Relaxed surfaces of BH3Pd4 (Pbam)

Miller indices refer to the conventional cell with roughly a = 4.9 Å, b = 10.2 Å, c = 3.0 Å. A slab's termination, or an adsorbate's site, needn't be the most stable one. Unless it was free, the lattice is the bulk crystal's, which may come from another functional.

A (010) slab (4 B, 12 H and 16 Pd atoms), relaxed in r2SCAN with the first 18 atoms held:
32
Lattice="3.1227 0 0 0 5.0659 0 0 0 33.2325" pbc="T T F"
H 1.561 0.192 11.327
H 1.561 2.725 12.062
Pd 0 3.507 12.729
Pd 1.561 0.994 13.126
B 0 0 14.155
H 0 2.533 14.155
Pd 1.561 4.072 15.184
Pd 0 1.559 15.582
H 1.561 2.341 16.249
H 1.561 4.874 16.984
Pd 0 4.092 17.651
Pd 1.561 1.539 18.048
H 0 0 19.077
B 0 2.533 19.077
Pd 1.561 3.527 20.106
Pd 0 0.974 20.504
H 1.561 0.192 21.171
H 1.561 2.725 21.906
H 1.561 4.833 7.25
Pd 0 4.069 7.855
Pd 1.561 1.449 8.284
H 0 0.38 8.866
B 0 2.524 9.232
Pd 1.561 3.456 10.289
Pd 0 0.918 10.702
Pd 0 3.451 22.53
Pd 1.561 0.923 22.944
B 0 5.057 24
H 0 2.913 24.367
Pd 1.561 3.982 24.948
Pd 0 1.536 25.378
H 1.561 2.3 25.983
